Crystal record: BeHg4Te5 (I-4)

BeHg4Te5 was modelled from BeCd4Te5 (I-4; itself a constructed crystal) by replacing Cd by Zn, then replacing Zn by Hg.

How was it computed?
Structure relaxed by HSE06 in the program VASP. Also run on that structure: OFR2 (VASP). Relaxed separately: r2SCAN (VASP) and the machine-learned potential SevenNet-l3i5.

Computing times, on virtual CPUs of a shared Intel Xeon server
Method | k-points | One run
HSE06 (VASP) | 2×2×2 | 7.2 min on 2 CPUs
r2SCAN (VASP) | 5×5×5 | 3.7 min on 8 CPUs
OFR2 (VASP) | 5×5×5 | 4.6 min on 2 CPUs
HSEsol (VASP) | 3×3×3 | 4.9 min on 16 CPUs
SevenNet-l3i5 | n/a | under 1 s on 1 CPU
One run is the wall time to compute the 10-atom cell from scratch, at fixed geometry with those k-points, plus any analysis of its bands, orbitals and charges, which differs between methods. Semilocal runs correct the energies, forces and stresses of HSE06 (VASP) for a coarse k-mesh, and a single run's time leaves them out.

Spin-orbit coupling is left out of the properties listed below, though the crystal holds Hg and Te. OFR2 is an orbital-free form of r2SCAN, made for metals, which takes the density's Laplacian in place of the kinetic energy density. OFR2 typically makes a semiconductor's gap 1.0 eV too narrow. The HSE06 k-mesh is coarse, which can put its gap about 0.1 eV off.

Where are the atoms?
The crystal is tetragonal (I-4). Its primitive cell in extended XYZ format, in Å:
10
Lattice="-5.0236 5.0236 3.188 5.0236 -5.0236 3.188 5.0236 5.0236 -3.188" pbc="T T T"
Be 0 0 0
Hg 2.92 1.02 3.193
Hg -1.02 2.92 3.183
Hg 2.103 4.004 0.005
Hg 6.043 2.103 -0.005
Te 0 5.024 1.594
Te 3.191 5.9 -1.796
Te 4.147 3.191 1.796
Te 1.832 -0.876 1.392
Te 0.876 1.832 4.984

Be has 4 Te at 2.46 Å; Hg has 4 Te at 2.83 to 2.86 Å.

What does the calculation predict?
Method | Band gap (eV) | Formation energy (eV/atom) | Volume per atom (Å³) | Bulk modulus (GPa)
HSE06 | 0.68 | −0.306 | 32.18 | n/a
r2SCAN | 0.23 | −0.235 | 32.40 | n/a
SevenNet-l3i5 | n/a | −0.206 | 33.64 | 38
OFR2 | 0.05 | n/a | n/a | n/a

In HSE06 the gap is direct; the valence edge is mainly Te p; the conduction edge is mainly Hg s and Te s.

What is known of its stability?
At 0 K, SevenNet-l3i5 finds no imaginary vibration in a supercell of 80 atoms.